Relaxed structures from a DFT study of gaseous H2S2; name: disulfane

They can include metastable forms and fragments. An ion may have rearranged or come apart. Learned potentials proposed many of the starting structures.

The neutral form of the molecule with SMILES SS (2 H and 2 S atoms, singlet), relaxed in ωB97X-D3(BJ):
4
pbc="F F F"
S 0.62 0.477 0.808
S -0.881 0.392 -0.579
H 1.607 -0.037 0.058
H -1.346 -0.833 -0.287

The cation of the molecule with SMILES SS (2 H and 2 S atoms, charge +1, doublet), relaxed in ωB97X-D3(BJ):
4
pbc="F F F"
S 0.627 0.005 0.763
S -0.627 -0.006 -0.763
H 1.631 0.574 0.06
H -1.631 -0.574 -0.06

The anion of the molecule with SMILES SS (2 H and 2 S atoms, charge -1, doublet), relaxed in ωB97X-D3(BJ):
4
pbc="F F F"
S 0.871 0.442 1.059
S -1.124 0.381 -0.813
H 1.683 0.006 0.089
H -1.429 -0.83 -0.334
